Relaxed structures from a DFT study of Zn on Al's site in YAl3N4 (Cm)

They can include metastable forms and reference structures, such as a clean host or a free molecule. Learned potentials proposed many of the starting structures, and made any amorphous part.

A periodic cell (Al26N36Y9Zn, charge +1), relaxed in r2SCAN:
72
Lattice="0 -9.8123 0 9.1326 0 5.0285 -8.6343 -4.9061 5.0669" pbc="T T T"
N 0.119 -8.25 1.245
N 0.118 -1.565 1.243
N 0.127 -4.907 1.386
Al 1.834 -8.206 2.019
Al 1.833 -1.608 2.018
Al 1.846 -4.907 2.088
Al -1.325 -8.179 2.441
Al -1.325 -1.633 2.439
Al -1.361 -4.907 2.479
Al 4.445 -9.814 2.631
N -1.227 -9.813 3.408
N 4.713 -4.908 3.409
N 4.567 -8.102 3.472
N -1.276 -6.552 3.501
N -1.276 -3.262 3.501
N 4.566 -1.716 3.472
N 1.256 -1.615 3.85
N -4.602 -9.813 3.942
N 1.258 -8.196 3.851
N 1.306 -4.906 3.96
N -4.53 -6.522 4.05
N -4.535 -3.289 4.05
Al 0.387 -9.812 4.397
Al 6.2 -8.062 4.41
Al 0.415 -6.577 4.404
Al 6.337 -4.908 4.435
Al 0.414 -3.237 4.402
Al 6.199 -1.754 4.409
Al -5.469 -11.452 4.493
Al -5.466 -8.172 4.493
Al -5.515 -4.907 4.515
Y -2.69 -9.807 5.021
Y 3.091 -11.495 5.102
Y -8.606 -11.437 5.069
Y -8.604 -8.19 5.067
Y 3.093 -8.127 5.103
Y 3.255 -4.906 5.077
Y -2.634 -6.405 5.291
Y -2.638 -3.414 5.29
N 0.277 -12.901 6.401
N -2.57 -11.474 6.389
N 3.375 -9.812 6.361
N -2.57 -8.151 6.391
N 6.067 -8.188 6.441
N 0.278 -6.727 6.402
N 6.066 -1.626 6.443
N -5.842 -11.443 6.495
N 0.129 -9.813 6.487
N -5.842 -8.184 6.494
N 3.436 -6.515 6.454
N -5.749 -4.907 6.529
N 6.066 -4.906 6.488
N 3.434 -3.295 6.454
Zn -0.334 -4.907 6.84
Al -0.814 -11.419 7.106
Al 5.087 -9.812 7.087
Al -0.814 -8.207 7.107
N -2.354 -4.912 7.14
Al 5.14 -6.533 7.176
Al 5.138 -3.279 7.176
Al -4.11 -11.424 7.487
Al 1.925 -9.812 7.516
Al -4.11 -8.204 7.487
Al 1.945 -6.569 7.529
Al 1.945 -3.244 7.531
N 2.046 -11.437 8.503
N 2.049 -8.188 8.501
N 1.954 -4.908 8.544
N -1.783 -4.907 8.598
N -1.404 -11.446 8.969
N -1.404 -8.18 8.97
Y 0.207 -4.906 9.925

A periodic cell (Al26N36Y9Zn, charge +3, atomic moments summing to 1.4 μB), relaxed in r2SCAN:
72
Lattice="0 -9.8123 0 9.1326 0 5.0285 -8.6343 -4.9061 5.0669" pbc="T T T"
Y 0.039 -9.802 0.063
N 0.111 -8.115 1.345
N 0.107 -4.945 1.343
N 0.122 -1.67 1.344
Al 1.791 -8.113 2.095
Al 1.807 -4.921 2.083
Al 1.804 -1.713 2.08
Al -1.379 -8.188 2.439
Al -1.382 -4.975 2.432
Al -1.404 -1.623 2.392
Al 4.203 -9.798 2.635
N 4.723 -8.188 3.304
N -1.41 -3.282 3.346
N -1.214 -9.836 3.395
N 4.684 -1.571 3.389
N -1.306 -6.601 3.538
N 4.643 -4.867 3.456
N 1.322 -8.215 3.944
N 1.188 -4.923 3.94
N 1.244 -1.692 3.927
N -4.619 -9.823 3.961
N -4.804 -3.32 3.952
N 7.175 -9.862 4.095
N -4.472 -6.581 4.089
Al 0.281 -3.287 4.183
Al 0.392 -9.849 4.431
Al 6.314 -8.206 4.436
Al -5.492 -8.195 4.524
Al 0.393 -6.618 4.459
Al 6.265 -4.92 4.467
Al 6.289 -1.664 4.504
Al -5.537 -11.337 4.601
Al -5.503 -5.073 4.573
Y -2.857 -12.924 5.01
Y -2.698 -9.569 4.971
Y 3.26 -8.18 5.067
Y 3.118 -4.954 5.072
Y 3.155 -1.722 5.062
Y -2.569 -6.206 5.279
N -0.47 -12.986 6.104
N -1.209 -4.239 6.159
N -2.717 -11.263 6.291
N 3.328 -9.862 6.35
N -2.543 -7.971 6.417
N 3.433 -6.574 6.436
N 3.489 -3.339 6.369
N 0.074 -9.871 6.512
N -5.83 -8.201 6.534
N 6.004 -8.209 6.474
N 0.287 -6.806 6.466
N 6.063 -4.981 6.479
N -5.88 -4.928 6.521
N 5.998 -1.657 6.474
N -5.85 -11.432 6.551
Al 5.209 -3.335 7.045
Al -1.064 -11.286 7.111
Al 5.035 -9.846 7.106
Al -0.835 -8.245 7.146
Al 5.126 -6.577 7.174
Al -4.121 -11.364 7.488
Al 1.887 -9.859 7.507
Al -4.074 -8.158 7.498
Al 1.965 -6.659 7.523
Zn -0.549 -5.454 7.561
Al 2.64 -3.324 7.944
N 2.057 -11.473 8.526
N 2.046 -8.246 8.525
N 2.054 -5.013 8.528
N -1.511 -11.466 8.938
N -1.465 -8.203 9.006
Y 0.441 -11.444 10.022
Y 0.483 -8.204 10.084

A periodic cell (Al26N36Y9Zn, atomic moments summing to 0.8 μB), relaxed in r2SCAN:
72
Lattice="0 -9.8123 0 9.1326 0 5.0285 -8.6343 -4.9061 5.0669" pbc="T T T"
N 0.138 -8.216 1.299
N 0.16 -4.912 1.346
N 0.138 -1.612 1.298
Al 1.845 -8.193 2.059
Al 1.865 -4.909 2.084
Al 1.844 -1.624 2.059
Al -1.323 -8.185 2.447
Al -1.324 -4.91 2.449
Al -1.322 -1.64 2.446
Al 4.516 -9.809 2.516
N -1.217 -9.82 3.433
N -1.204 -6.55 3.437
N 4.719 -4.901 3.419
N -1.206 -3.278 3.44
N 4.657 -8.144 3.457
N 4.657 -1.659 3.461
N 1.283 -8.194 3.905
N 1.309 -4.91 3.949
N 1.279 -1.623 3.905
N -4.612 -9.815 3.97
N 7.046 -9.811 3.975
N -4.589 -6.537 3.995
N -4.591 -3.278 3.996
Al 0.399 -9.815 4.442
Al 6.337 -4.906 4.445
Al -5.496 -11.451 4.486
Al -5.492 -8.175 4.487
Al 6.265 -8.124 4.474
Al 0.423 -6.561 4.45
Al -5.51 -4.909 4.49
Al 0.423 -3.261 4.451
Al 6.265 -1.688 4.477
Y 3.158 -11.463 5.065
Y -8.614 -11.446 5.062
Y -2.691 -9.792 5.058
Y -8.611 -8.191 5.059
Y 3.164 -8.169 5.067
Y -2.659 -6.51 5.099
Y 3.235 -4.91 5.051
Y -2.663 -3.283 5.102
N 0.208 -12.956 6.438
N -2.556 -11.441 6.406
N 3.372 -9.818 6.388
N -2.558 -8.153 6.409
N 0.214 -6.669 6.439
N 3.401 -6.536 6.403
N 3.398 -3.283 6.404
N -5.817 -11.453 6.513
N 0.122 -9.81 6.506
N -5.818 -8.175 6.512
N 6.04 -8.176 6.506
N -5.817 -4.908 6.518
N -2.624 -4.894 6.521
N 6.051 -4.908 6.496
N 6.041 -1.644 6.508
Al -0.825 -11.438 7.119
Al 5.076 -9.815 7.126
Al -0.826 -8.179 7.12
Al 5.095 -6.54 7.146
Zn -0.717 -4.911 7.091
Al 5.092 -3.277 7.147
Al -4.06 -11.439 7.504
Al 1.896 -9.813 7.504
Al -4.062 -8.173 7.506
Al 1.901 -6.555 7.484
Al 1.898 -3.259 7.486
N 2.025 -11.446 8.491
N 2.03 -8.18 8.489
N 2.008 -4.908 8.483
N -1.413 -11.451 8.998
N -1.412 -8.172 9
Y 0.436 -4.913 10.015

A periodic cell (Al26N36Y9Zn, charge +2, atomic moments summing to 0.7 μB), relaxed in r2SCAN:
72
Lattice="0 -9.8123 0 9.1326 0 5.0285 -8.6343 -4.9061 5.0669" pbc="T T T"
N 0.115 -8.251 1.237
N 0.114 -1.562 1.237
N 0.129 -4.906 1.391
Al 1.825 -8.198 2.013
Al 1.825 -1.613 2.013
Al 1.849 -4.907 2.089
Al -1.323 -8.183 2.439
Al -1.325 -1.626 2.438
Al -1.364 -4.907 2.467
Al 4.377 -9.809 2.667
N -1.241 -9.812 3.41
N 4.724 -4.907 3.398
N 4.578 -8.111 3.482
N -1.286 -6.553 3.497
N -1.287 -3.258 3.495
N 4.585 -1.701 3.473
N 1.249 -8.199 3.84
N 1.25 -1.611 3.841
N -4.591 -9.812 3.942
N -4.528 -6.524 4.05
N 1.3 -4.904 3.961
N -4.531 -3.289 4.048
Al 0.378 -9.812 4.392
Al 0.414 -6.581 4.388
Al 6.336 -4.908 4.441
Al 0.413 -3.231 4.389
Al -5.464 -11.446 4.493
Al -5.465 -8.179 4.493
Al 6.167 -8.006 4.477
Al -5.516 -4.908 4.514
Al 6.169 -1.811 4.475
Y -2.689 -9.819 5.039
Y 3.074 -11.496 5.104
Y -8.598 -11.425 5.067
Y -8.596 -8.197 5.066
Y 3.068 -8.13 5.11
Y 3.256 -4.906 5.068
Y -2.645 -3.413 5.25
Y -2.641 -6.401 5.255
N 0.279 -12.895 6.394
N -2.568 -11.512 6.39
N 3.37 -9.815 6.357
N 6.061 -8.185 6.447
N -2.567 -8.122 6.388
N 0.279 -6.735 6.394
N 3.438 -6.515 6.448
N 3.437 -3.296 6.446
N 6.062 -1.628 6.445
N -5.841 -11.445 6.495
N 0.118 -9.814 6.487
N -5.841 -8.18 6.494
N -5.752 -4.906 6.529
N 6.064 -4.906 6.484
Zn -0.23 -4.909 6.777
Al -0.813 -11.423 7.108
Al 5.077 -9.812 7.091
Al -0.812 -8.207 7.109
Al 5.134 -6.527 7.178
Al 5.132 -3.287 7.178
N -2.319 -4.906 7.264
Al -4.114 -11.429 7.482
Al 1.921 -9.815 7.516
Al -4.113 -8.2 7.48
Al 1.96 -6.575 7.537
Al 1.961 -3.24 7.536
N 2.054 -11.437 8.501
N 2.054 -8.191 8.499
N -1.739 -4.898 8.535
N 1.962 -4.908 8.54
N -1.407 -11.455 8.977
N -1.406 -8.173 8.976
Y 0.216 -4.908 9.923

A periodic cell (Al53N72Y18Zn, charge -1), relaxed in r2SCAN:
144
Lattice="-6.4205 -3.2708 -10.0826 -5.9223 -11.4476 0.0128 -11.8446 6.5415 0.0256" pbc="T T T"
Y -18.261 -9.813 -10.052
Y -18.262 -6.545 -10.052
Y -12.322 -4.897 -10.055
Y -18.254 -3.281 -10.053
Y -12.313 -1.64 -10.055
Y -24.171 -8.175 -10.032
N -12.189 -13.056 -8.745
N -12.198 -9.8 -8.726
N -18.119 -8.177 -8.702
N -12.197 -6.542 -8.714
N -18.115 -4.913 -8.7
N -12.171 -3.268 -8.696
N -18.117 -1.647 -8.707
N -12.197 0.005 -8.714
N -18.11 1.614 -8.729
N -15.455 -9.807 -8.595
N -21.371 -8.178 -8.595
N -9.522 -8.178 -8.613
N -15.45 -6.54 -8.585
N -21.357 -4.887 -8.616
N -9.536 -4.924 -8.637
N -15.443 -3.275 -8.587
N -9.541 -1.611 -8.644
N -15.434 -0.023 -8.622
Al -10.49 -9.802 -7.991
Al -16.414 -8.176 -7.963
Al -22.329 -6.508 -7.969
Al -10.486 -6.541 -7.986
Al -16.412 -4.91 -7.962
Al -10.447 -3.268 -7.964
Al -16.411 -1.647 -7.969
Al -10.489 0.006 -7.981
Al -16.405 1.603 -7.979
Al -7.763 -4.916 -7.658
Al -7.764 -1.622 -7.66
Al -13.681 -9.802 -7.617
Al -19.609 -8.18 -7.599
Al -13.679 -6.534 -7.607
Al -19.608 -4.913 -7.601
Al -13.667 -3.268 -7.606
Al -19.604 -1.644 -7.602
Al -13.681 -0.002 -7.61
N -7.751 -3.268 -6.77
N -7.641 -6.551 -6.653
N -13.567 -11.435 -6.641
N -13.562 -8.166 -6.625
N -19.481 -6.547 -6.61
N -13.544 -4.9 -6.62
N -19.485 -3.282 -6.613
N -13.546 -1.636 -6.618
N -13.555 1.633 -6.623
N -5.065 -1.488 -6.187
N -16.91 1.489 -6.159
N -11.064 -9.771 -6.126
N -16.976 -8.181 -6.096
N -11.05 -6.528 -6.114
N -16.977 -4.921 -6.095
N -11.022 -3.264 -6.089
N -16.984 -1.677 -6.105
N -11.048 0.002 -6.108
Al -11.938 -11.421 -5.627
Al -11.943 -8.157 -5.604
Al -17.871 -6.55 -5.582
Al -11.925 -4.892 -5.593
Al -17.87 -3.289 -5.585
Zn -5.993 -3.27 -5.648
Al -11.927 -1.638 -5.59
Al -17.86 -0.025 -5.611
Al -11.945 1.633 -5.596
Y -9.145 -9.826 -5.033
Y -15.049 -8.18 -5.008
Y -9.119 -6.54 -5.028
Y -15.046 -4.899 -5.015
Y -9.054 -3.27 -5.029
Y -3.228 -1.65 -5.037
Y -15.059 -1.621 -5.02
Y -9.115 -0.007 -5.021
Y -15.071 1.652 -5.014
N -8.977 -11.454 -3.678
N -8.984 -8.185 -3.689
N -14.899 -6.536 -3.669
N -8.977 -4.914 -3.671
N -14.9 -3.261 -3.673
N -8.97 -1.632 -3.664
N -14.899 0.008 -3.668
N -8.973 1.632 -3.676
N -12.236 -8.171 -3.56
N -6.312 -6.547 -3.564
N -12.233 -4.901 -3.553
N -6.308 0.003 -3.566
N -12.228 1.637 -3.554
N -14.918 3.27 -3.635
N -18.153 -6.547 -3.539
N -18.156 -3.277 -3.543
N -12.228 -1.63 -3.55
N -6.331 -3.274 -3.371
Al -7.278 -8.176 -2.949
Al -13.194 -6.538 -2.928
Al -19.121 -4.911 -2.913
Al -7.278 -4.899 -2.91
Al -13.196 -3.264 -2.931
Al -7.269 -1.646 -2.903
Al -13.197 0.006 -2.931
Al -7.265 1.629 -2.938
Al -13.21 3.269 -2.924
Al -10.465 -8.176 -2.577
Al -16.384 -6.542 -2.56
Al -10.46 -4.902 -2.571
Al -16.385 -3.272 -2.563
Al -4.561 -3.272 -2.553
Al -10.457 -1.636 -2.568
Al -16.385 0.003 -2.561
Al -4.541 -0.003 -2.585
Al -10.46 1.633 -2.573
N -10.342 -9.809 -1.595
N -10.35 -6.545 -1.586
N -16.262 -4.907 -1.578
N -4.405 -4.924 -1.576
N -10.341 -3.269 -1.576
N -16.255 -1.638 -1.584
N -4.407 -1.62 -1.58
N -10.335 0.004 -1.579
N -10.326 3.268 -1.595
N -7.847 -8.173 -1.081
N -13.762 -6.541 -1.062
N -13.762 -3.271 -1.064
N -13.751 -0.001 -1.064
N -1.909 0.005 -1.081
N -7.823 1.632 -1.067
N -13.757 3.268 -1.052
N -7.866 -4.918 -1.044
N -7.848 -1.624 -1.034
Al -8.729 -9.808 -0.565
Al -8.74 -6.545 -0.551
Al -14.647 -1.63 -0.553
Al -2.801 -1.634 -0.567
Al -8.718 3.263 -0.561
Al -14.652 -4.906 -0.546
Al -8.73 -3.268 -0.543
Al -8.724 0.005 -0.544
Al -14.645 1.631 -0.539
Y -5.914 -8.157 -0.006
Y -5.923 -4.896 0.007
Y -11.826 3.254 0.016

A periodic cell (Al53N72Y18Zn, charge +1), relaxed in r2SCAN:
144
Lattice="-6.4205 -3.2708 -10.0826 -5.9223 -11.4476 0.0128 -11.8446 6.5415 0.0256" pbc="T T T"
Y -12.328 -1.654 -10.061
Y -18.251 3.242 -10.041
N -18.113 -1.749 -8.77
N -18.145 1.51 -8.831
N -12.232 -13.095 -8.679
N -12.223 -9.855 -8.738
N -18.14 -8.246 -8.708
N -9.535 -8.234 -8.658
N -12.155 -6.552 -8.724
N -18.107 -4.97 -8.741
N -21.387 -4.924 -8.651
N -12.137 -3.297 -8.721
N -12.218 -0.004 -8.724
N -15.451 -9.821 -8.59
N -21.431 -8.199 -8.603
N -15.435 -6.565 -8.596
N -15.427 -3.297 -8.61
N -9.517 -1.613 -8.574
N -15.46 -0.027 -8.593
N -9.443 -4.93 -8.545
Al -16.459 1.593 -8.093
Al -10.506 -9.832 -8.001
Al -16.431 -8.196 -7.969
Al -10.461 -6.583 -7.964
Al -16.405 -4.94 -7.994
Al -10.459 -3.304 -7.962
Al -16.422 -1.688 -7.998
Al -10.545 0.043 -7.953
Al -22.329 -6.523 -7.944
Al -7.82 -1.263 -7.822
Al -7.692 -5.229 -7.678
Al -19.613 -1.817 -7.677
Al -13.69 -9.75 -7.618
Al -19.629 -8.228 -7.604
Al -13.647 -6.529 -7.617
Al -19.602 -4.976 -7.646
Al -13.65 -3.291 -7.633
Al -13.687 -0.023 -7.598
N -7.678 -6.826 -6.678
N -19.47 -6.59 -6.659
N -13.562 -11.374 -6.575
N -13.544 -8.146 -6.625
N -13.48 -4.897 -6.637
N -19.467 -3.391 -6.635
N -13.5 -1.678 -6.645
N -13.658 1.607 -6.577
N -5.511 -4.906 -6.232
N -6.92 -4.244 -6.233
N -11.049 -9.75 -6.129
N -17 -8.215 -6.109
N -11.013 -6.538 -6.104
N -16.947 -4.95 -6.124
N -10.874 -3.275 -6.083
N -16.95 -1.689 -6.12
N -4.996 -1.406 -6.141
N -11.082 0.014 -6.108
Al -11.91 -11.355 -5.567
Al -11.929 -8.14 -5.594
Al -6.117 -6.702 -5.609
Al -17.854 -6.569 -5.625
Al -11.863 -4.884 -5.594
Al -17.849 -3.333 -5.613
Al -11.884 -1.672 -5.602
Al -12.008 1.626 -5.575
Y -8.766 -3.318 -5.19
Zn -5.86 -2.892 -5.223
Y -15.004 -4.907 -5.052
Y -15.332 1.66 -5.112
Y -9.111 -9.782 -5.048
Y -15.061 -8.183 -5.028
Y -20.874 -6.505 -4.979
Y -9.087 -6.505 -5.019
Y -15.002 -1.633 -5.042
Y -9.166 -0.017 -5.002
N -8.935 -1.73 -3.751
N -14.915 0.069 -3.754
N -8.968 -11.398 -3.663
N -8.97 -8.15 -3.68
N -14.906 -6.535 -3.689
N -8.969 -4.806 -3.707
N -14.888 -3.274 -3.697
N -8.952 1.633 -3.695
N -14.938 3.217 -3.716
N -12.223 -8.163 -3.557
N -18.189 -6.554 -3.575
N -6.324 -6.543 -3.595
N -12.219 -4.902 -3.572
N -18.15 -3.275 -3.572
N -12.227 -1.637 -3.589
N -12.208 1.637 -3.556
N -6.297 0.018 -3.545
N -6.284 -3.23 -3.281
Al -7.266 -8.18 -2.95
Al -13.184 -3.273 -2.956
Al -13.203 0.023 -2.991
Al -13.221 3.233 -2.975
Al -13.198 -6.533 -2.95
Al -19.103 -4.894 -2.919
Al -7.272 -4.879 -2.912
Al -7.287 -1.619 -2.882
Al -7.261 1.651 -2.939
Al -10.46 -8.151 -2.583
Al -16.397 -6.541 -2.59
Al -10.448 -4.864 -2.602
Al -16.381 -3.277 -2.608
Al -10.431 -1.678 -2.626
Al -16.366 0.008 -2.596
Al -4.522 0.02 -2.57
Al -10.443 1.628 -2.601
Al -4.49 -3.264 -2.507
N -10.325 -9.779 -1.572
N -10.313 -6.512 -1.609
N -16.289 -4.899 -1.596
N -4.406 -4.94 -1.591
N -10.332 -3.259 -1.58
N -16.229 -1.634 -1.645
N -4.358 -1.604 -1.561
N -10.299 -0.017 -1.648
N -10.315 3.27 -1.627
N -7.793 -8.173 -1.061
N -13.769 -6.534 -1.076
N -7.84 -4.912 -1.057
N -13.759 -3.286 -1.089
N -13.747 -0.016 -1.119
N -1.889 0.014 -1.077
N -7.828 1.643 -1.069
N -13.794 3.251 -1.099
N -7.854 -1.619 -1.046
Al -8.7 -9.8 -0.603
Al -8.715 -6.537 -0.559
Al -14.664 -4.908 -0.585
Al -14.628 -1.647 -0.598
Al -2.761 -1.632 -0.564
Al -8.723 0.005 -0.565
Al -14.649 1.59 -0.562
Al -8.722 3.272 -0.584
Al -8.727 -3.271 -0.548
Y -11.81 -0.102 -0.054
Y -11.843 3.144 -0.075
Y -5.827 -8.198 -0.038
Y -11.832 -6.573 -0.015
Y -5.903 -4.915 0.012
Y -11.841 -3.34 0.01
Y -5.902 -1.653 0.001

A periodic cell (Al53N72Y18Zn, charge +3), relaxed in r2SCAN:
144
Lattice="-6.4205 -3.2708 -10.0826 -5.9223 -11.4476 0.0128 -11.8446 6.5415 0.0256" pbc="T T T"
Y -18.218 -6.477 -10.043
Y -18.203 -3.207 -10.046
Y -6.372 -3.225 -9.975
Y -12.313 -1.596 -10.036
Y -18.343 0.103 -10.045
N -12.196 -6.494 -8.759
N -12.159 -12.964 -8.735
N -12.186 -9.734 -8.744
N -21.291 -8.069 -8.655
N -18.112 -8.128 -8.703
N -18.092 -4.833 -8.699
N -12.143 -3.251 -8.699
N -9.58 -1.558 -8.657
N -18.116 -1.515 -8.71
N -12.212 0.079 -8.733
N -15.461 -9.773 -8.594
N -9.476 -8.136 -8.568
N -15.45 -6.501 -8.623
N -9.471 -4.917 -8.615
N -21.304 -4.795 -8.635
N -15.455 -3.204 -8.59
N -15.351 -0.003 -8.638
N -17.921 1.655 -8.505
Al -16.111 1.679 -8.417
Al -10.489 -9.742 -7.984
Al -16.412 -8.139 -7.968
Al -10.505 -6.514 -8
Al -22.249 -6.356 -8.036
Al -16.392 -4.863 -7.96
Al -16.41 -1.566 -7.954
Al -10.523 0.071 -8.001
Al -10.43 -3.222 -7.948
Al -7.841 -1.498 -7.747
Al -13.689 -9.739 -7.647
Al -19.551 -8.104 -7.567
Al -13.676 -6.491 -7.629
Al -7.739 -4.898 -7.604
Al -19.567 -4.833 -7.595
Al -13.662 -3.239 -7.623
Al -19.564 -1.589 -7.554
Al -13.63 0.026 -7.578
N -7.803 -3.174 -6.901
N -13.585 -11.375 -6.657
N -13.601 -8.12 -6.637
N -19.477 -6.465 -6.598
N -13.552 -4.855 -6.643
N -19.437 -3.209 -6.578
N -13.539 -1.618 -6.636
N -13.69 1.68 -6.579
N -7.605 -6.481 -6.526
N -10.896 -12.769 -6.233
N -11.112 -6.494 -6.163
Zn -6.002 -2.928 -6.226
N -11.063 -9.708 -6.126
N -17.031 -8.163 -6.106
N -16.949 -4.876 -6.091
N -10.975 -3.239 -6.076
N -11.119 0.047 -6.143
N -16.962 -1.567 -6.049
Al -11.957 -11.329 -5.666
Al -11.988 -8.121 -5.624
Al -17.854 -6.502 -5.588
Al -11.938 -4.854 -5.614
Al -11.926 -1.626 -5.606
Al -12.01 1.659 -5.584
Al -17.842 -3.278 -5.536
Al -6.179 -6.74 -5.314
Y -9.187 0.017 -5.087
Y -15.357 1.645 -5.098
Y -9.14 -9.891 -5.032
Y -15.097 -8.191 -5.02
Y -9.254 -6.637 -5.045
Y -15.02 -4.919 -5.005
N -5.851 -4.532 -4.98
Y -8.995 -3.313 -5.043
Y -14.992 -1.639 -4.997
Y -15.039 4.87 -4.994
N -6.436 -4.042 -3.973
N -14.756 3.135 -3.753
N -8.994 -8.261 -3.681
N -14.912 -6.571 -3.66
N -9.028 -5.007 -3.708
N -14.903 -3.283 -3.656
N -8.989 -1.636 -3.716
N -14.916 0.085 -3.729
N -8.951 1.608 -3.688
N -8.94 -11.506 -3.644
N -12.224 -8.15 -3.568
N -12.249 -4.902 -3.574
N -12.249 -1.616 -3.587
N -6.291 0.036 -3.561
N -12.139 1.607 -3.557
N -18.111 -6.557 -3.533
N -18.146 -3.333 -3.511
N -6.344 -6.771 -3.39
Al -13.186 0.037 -2.962
Al -7.252 1.702 -2.954
Al -13.037 3.22 -3.032
Al -7.33 -8.333 -2.877
Al -13.199 -6.54 -2.947
Al -19.082 -4.952 -2.878
Al -13.183 -3.262 -2.941
Al -7.442 -5.292 -2.841
Al -7.486 -1.233 -2.824
Al -10.471 -8.209 -2.561
Al -10.504 -4.924 -2.581
Al -10.494 -1.644 -2.592
Al -4.512 -0.025 -2.575
Al -10.424 1.604 -2.56
Al -16.37 -6.545 -2.536
Al -16.383 -3.287 -2.547
Al -16.327 -0.048 -2.518
Al -3.732 -3.324 -2.17
N -10.346 -9.855 -1.578
N -10.36 -6.568 -1.582
N -10.335 -3.279 -1.622
N -16.19 -1.663 -1.562
N -4.328 -1.659 -1.581
N -10.305 -0.026 -1.582
N -4.321 -4.973 -1.534
N -16.286 -4.912 -1.532
N -10.385 3.245 -1.537
N -13.797 -6.538 -1.079
N -7.885 -4.949 -1.052
N -13.705 -3.26 -1.081
N -13.693 -0.011 -1.081
N -7.816 1.638 -1.086
N -13.877 3.254 -1.122
N -7.873 -8.204 -1.033
N -7.846 -1.595 -1.042
N -1.859 0.008 -1.024
Al -14.616 -4.854 -0.633
Al -8.743 -3.269 -0.571
Al -14.587 -1.63 -0.555
Al -8.712 3.248 -0.613
Al -8.744 -9.81 -0.536
Al -8.779 -6.575 -0.501
Al -2.783 -1.541 -0.476
Al -8.734 0.045 -0.497
Al -14.602 1.514 -0.415
Y -5.896 -8.091 -0.035
Y -11.876 -6.48 0.014
Y -5.923 -4.844 -0.033
Y -5.882 -1.585 -0.009

A periodic cell (Al53N72Y18Zn, atomic moments summing to 0.8 μB), relaxed in r2SCAN:
144
Lattice="-6.4205 -3.2708 -10.0826 -5.9223 -11.4476 0.0128 -11.8446 6.5415 0.0256" pbc="T T T"
Y -18.253 -9.812 -10.053
Y -12.335 -8.162 -10.065
Y -18.258 -6.542 -10.051
Y -12.321 -1.641 -10.054
Y -24.16 -8.178 -10.029
Y -12.325 -4.906 -10.05
N -12.19 -13.062 -8.73
N -12.2 -9.808 -8.72
N -18.12 -8.176 -8.703
N -12.191 -6.542 -8.707
N -18.116 -4.91 -8.701
N -12.171 -3.27 -8.694
N -18.119 -1.644 -8.708
N -12.194 0.004 -8.715
N -18.11 1.612 -8.718
N -15.452 -9.805 -8.593
N -21.379 -8.179 -8.589
N -9.524 -8.182 -8.609
N -15.446 -6.539 -8.582
N -21.363 -4.893 -8.607
N -9.531 -4.923 -8.622
N -15.441 -3.275 -8.588
N -9.535 -1.614 -8.626
N -15.435 -0.021 -8.613
Al -10.492 -9.807 -7.982
Al -16.415 -8.173 -7.961
Al -10.486 -6.551 -7.974
Al -22.317 -6.514 -7.958
Al -16.412 -4.91 -7.96
Al -10.463 -3.268 -7.965
Al -16.412 -1.647 -7.967
Al -10.492 0.015 -7.975
Al -16.393 1.605 -7.971
Al -7.774 -4.971 -7.685
Al -7.777 -1.572 -7.686
Al -13.684 -9.797 -7.613
Al -19.605 -8.18 -7.595
Al -13.673 -6.532 -7.6
Al -19.605 -4.913 -7.598
Al -13.667 -3.269 -7.604
Al -19.606 -1.655 -7.602
Al -13.671 -0.007 -7.602
N -7.654 -3.271 -6.829
N -13.573 -11.436 -6.628
N -13.558 -8.166 -6.62
N -7.647 -6.558 -6.643
N -19.48 -6.547 -6.609
N -13.523 -4.894 -6.614
N -19.482 -3.284 -6.609
N -13.525 -1.643 -6.612
N -13.554 1.632 -6.623
N -5.071 -1.5 -6.171
N -11.063 -9.781 -6.116
N -16.977 -8.18 -6.095
N -11.042 -6.535 -6.105
N -16.972 -4.918 -6.093
N -10.949 -3.266 -6.071
N -16.978 -1.67 -6.102
N -11.044 0.005 -6.106
N -16.914 1.499 -6.146
Al -11.939 -11.42 -5.611
Al -11.942 -8.161 -5.595
Al -17.866 -6.547 -5.582
Al -11.902 -4.887 -5.586
Al -17.865 -3.288 -5.582
Zn -5.927 -3.271 -5.587
Al -11.904 -1.647 -5.585
Al -17.859 -0.03 -5.6
Al -11.943 1.634 -5.594
Y -9.139 -9.825 -5.025
Y -15.049 -8.179 -5.005
Y -9.122 -6.538 -5.012
Y -15.036 -4.905 -5.015
Y -8.947 -3.27 -5.042
Y -15.046 -1.621 -5.019
Y -3.213 -1.638 -5.028
Y -9.125 -0.008 -5.009
Y -15.055 1.642 -5.007
N -8.977 -11.45 -3.667
N -8.981 -8.183 -3.68
N -14.899 -6.537 -3.665
N -8.978 -4.881 -3.675
N -14.899 -3.264 -3.672
N -8.975 -1.663 -3.669
N -14.9 0.003 -3.664
N -8.975 1.63 -3.674
N -12.234 -8.173 -3.552
N -6.32 -6.544 -3.563
N -12.228 -4.899 -3.551
N -12.226 -1.634 -3.551
N -6.317 0 -3.559
N -12.231 1.636 -3.552
N -14.915 3.271 -3.638
N -18.155 -6.546 -3.538
N -18.156 -3.276 -3.541
N -6.337 -3.272 -3.397
Al -7.275 -8.18 -2.941
Al -13.194 -6.536 -2.928
Al -19.116 -4.909 -2.909
Al -7.27 -4.904 -2.897
Al -13.197 -3.266 -2.927
Al -7.266 -1.64 -2.893
Al -13.196 0.002 -2.929
Al -7.269 1.635 -2.933
Al -13.205 3.269 -2.923
Al -10.466 -8.176 -2.571
Al -16.386 -6.543 -2.562
Al -10.467 -4.895 -2.572
Al -16.385 -3.272 -2.566
Al -4.553 -3.272 -2.553
Al -10.467 -1.646 -2.57
Al -16.385 0.001 -2.56
Al -4.542 -0.001 -2.578
Al -10.463 1.63 -2.573
N -10.341 -9.809 -1.584
N -10.341 -6.536 -1.591
N -16.265 -4.907 -1.576
N -4.409 -4.921 -1.58
N -10.334 -3.27 -1.575
N -16.253 -1.639 -1.584
N -4.412 -1.624 -1.577
N -10.333 -0.005 -1.588
N -10.327 3.265 -1.595
N -7.84 -8.172 -1.07
N -13.759 -6.541 -1.059
N -13.761 -3.272 -1.06
N -13.752 -0.001 -1.06
N -1.903 0.004 -1.073
N -7.827 1.634 -1.065
N -7.853 -4.913 -1.042
N -7.843 -1.625 -1.036
N -13.757 3.268 -1.049
Al -8.726 -9.808 -0.565
Al -14.645 -1.632 -0.55
Al -2.8 -1.634 -0.571
Al -8.718 3.266 -0.56
Al -8.734 -6.54 -0.549
Al -14.649 -4.908 -0.547
Al -8.726 -3.267 -0.537
Al -8.724 0.004 -0.547
Al -14.645 1.629 -0.537
Y -5.903 -8.16 -0.005
Y -11.831 -0.01 0.026
Y -11.822 3.253 0.012
